Relaxed structures from a DFT study of the aqueous cleavage of the Ti-O bond of Ti(OH)3-OSi(OH)3 (a cluster model of a silicate of Ti) by HF2⁻; 3 further explicit waters

They can include metastable forms and fragments. Learned potentials proposed many of the starting structures.

The reactants' complex (2 F, 13 H, 10 O, 1 Si and 1 Ti atoms, charge -1, singlet), relaxed in B3LYP-D4 in a continuum of water:
27
pbc="F F F"
O -1.672 0.365 -1.35
Si -2.124 0.281 0.227
O -3.581 0.99 0.49
O -2.405 -1.27 0.63
O -0.976 0.984 1.139
Ti 0.77 1.254 1.625
O 1.719 1.361 0.081
O 1.35 -0.158 2.578
O 0.949 2.762 2.639
F 1.55 -2.487 1.303
F -0.445 -3.049 0.339
O 2.337 -1.013 -0.941
O -0.048 -1.811 -2.124
O 0.061 2.324 -1.908
H -1.066 1.114 -1.614
H -3.663 1.941 0.323
H -1.675 -1.929 0.545
H 2.002 0.49 -0.342
H 1.423 -1.058 2.168
H 0.796 3.658 2.298
H 0.551 -2.778 0.836
H 2.239 -1.564 -0.138
H 1.536 -1.248 -1.471
H -0.221 -2.4 -1.362
H -0.643 -1.048 -1.958
H 0.493 2.227 -2.77
H 0.743 2.063 -1.244

The products' complex (2 F, 13 H, 10 O, 1 Si and 1 Ti atoms, charge -1, singlet), relaxed in B3LYP-D4 in a continuum of water:
27
pbc="F F F"
O -1.838 0.848 -3.284
Si -1.098 0.188 -1.974
O -1.941 0.698 -0.662
O 0.444 0.713 -1.934
O -1.22 -1.434 -2.073
Ti 1.632 -2.057 0.545
O 2.112 -0.251 -0.102
O 0.398 -0.933 1.884
O 0.391 -2.676 -0.391
F 1.911 -3.167 2.027
F 3.195 -2.695 -0.272
O -2.203 -1.101 1.378
O -1.03 2.836 0.623
O 1.244 1.648 1.51
H -1.491 0.631 -4.162
H -1.633 1.536 -0.209
H 1.072 0.339 -1.248
H 1.724 1.075 0.848
H -0.588 -1.018 1.74
H -0.632 -1.956 -1.453
H -0.824 3.57 0.025
H -2.225 -0.444 0.64
H -2.756 -0.722 2.077
H -0.153 2.503 0.94
H 0.592 0.031 1.943
H 2.997 -0.207 -0.496
H 1.92 2.047 2.078

An intermediate (2 F, 13 H, 10 O, 1 Si and 1 Ti atoms, charge -1, singlet), relaxed in B3LYP-D4 in a continuum of water:
27
pbc="F F F"
O -1.529 2.54 1.69
Si -0.917 1.044 1.382
O -1.882 -0.058 2.11
O 0.564 0.995 2.096
O -0.786 0.754 -0.199
Ti -0.181 0.15 -1.859
O 1.615 -0.887 -0.887
O -1.487 1.066 -2.812
O -1.022 -1.556 -1.546
F 1.174 1.528 -1.92
F 0.56 -0.566 -3.44
O 2.355 2.124 0.421
O -1.302 -2.432 0.932
O 1.289 -1.754 1.654
H -2.387 2.768 1.303
H -1.787 -0.982 1.764
H 1.282 1.428 1.56
H 1.516 -1.234 0.041
H -1.479 0.981 -3.779
H -0.8 -2.247 -2.188
H 1.117 -0.862 2.021
H 1.94 1.98 -0.462
H 2.435 3.085 0.515
H -1.834 -3.241 0.97
H -1.236 -2.173 -0.036
H 2.388 -0.303 -0.862
H 0.396 -2.147 1.531

An intermediate (2 F, 13 H, 10 O, 1 Si and 1 Ti atoms, charge -1, singlet), relaxed in B3LYP-D4 in a continuum of water:
27
pbc="F F F"
O 1.585 -1.172 2.076
Si 0.418 -0.06 2.345
O -0.024 -0.365 3.901
O 0.99 1.48 2.297
O -0.813 -0.215 1.305
Ti -1.42 -0.559 -0.434
O 0.435 0.093 -1.18
O -1.072 -1.912 -2.032
O -2.339 0.731 -0.947
F -2.684 -1.849 0.057
F 2.325 -1.372 -0.381
O 1.24 -3.123 -1.922
O 0.802 2.579 -0.198
O -1.773 3.316 -0.41
H 1.903 -1.283 1.133
H -0.623 0.264 4.327
H 0.961 1.94 1.423
H 0.637 1.027 -0.906
H -1.758 -2.597 -2.099
H -0.184 -2.403 -2.02
H 1.232 -0.468 -0.901
H 1.729 -2.522 -1.288
H 1.16 -3.974 -1.465
H 1.44 3.215 -0.556
H -0.101 2.986 -0.306
H -2.009 3.851 -1.182
H -2.058 2.391 -0.635

An intermediate (2 F, 13 H, 10 O, 1 Si and 1 Ti atoms, charge -1, singlet), relaxed in B3LYP-D4 in a continuum of water:
27
pbc="F F F"
O 1.131 2.896 -0.905
Si -0.043 1.948 -1.514
O 0.262 1.972 -3.126
O -1.567 2.48 -1.268
O 0.011 0.45 -0.842
Ti -1.493 -0.491 1.146
O -2.042 -1.484 -0.426
O 0.195 -1.853 1.302
O -2.407 -1.228 2.317
F -0.272 0.651 2.113
F -2.542 1.058 0.7
O 1.672 2.374 1.665
O -0.861 -3.88 -0.189
O 2.315 -0.706 -0.036
H 1.373 2.751 0.052
H -0.414 1.617 -3.721
H -2.041 2.035 -0.522
H -1.609 -1.114 -1.211
H -0.017 -2.71 0.855
H 1.026 -1.524 0.888
H 0.898 0.057 -0.655
H 2.515 1.908 1.769
H 0.976 1.7 1.868
H -1.416 -4.501 0.306
H -1.44 -3.087 -0.361
H 2.912 -0.104 0.437
H 2.879 -1.215 -0.64

An intermediate (2 F, 13 H, 10 O, 1 Si and 1 Ti atoms, charge -1, singlet), relaxed in B3LYP-D4 in a continuum of water:
27
pbc="F F F"
O 0.298 0.293 3.261
Si -0.483 0.811 1.919
O -2.061 0.413 1.897
O -0.238 2.416 1.942
O 0.167 0.097 0.565
Ti -0.865 -0.345 -1.344
O 1.099 -0.008 -2.125
O -2.299 -1.058 -0.279
O -1.419 1.211 -1.555
F -1.277 -1.196 -2.945
F 2.645 -1.874 -1.495
O 0.213 -2.516 -0.806
O -1.189 3.561 -0.286
O 2.665 -0.57 0.726
H 0.221 -0.642 3.504
H -2.31 -0.182 1.129
H -0.593 2.921 1.158
H 1.498 0.84 -1.878
H 1.151 -0.161 0.616
H -2.201 -1.992 -0.036
H 1.793 -0.729 -1.938
H 1.17 -2.441 -1.065
H -0.153 -3.215 -1.367
H -1.324 2.73 -0.817
H -2.076 3.936 -0.171
H 2.772 -1.137 -0.09
H 2.796 -1.166 1.479
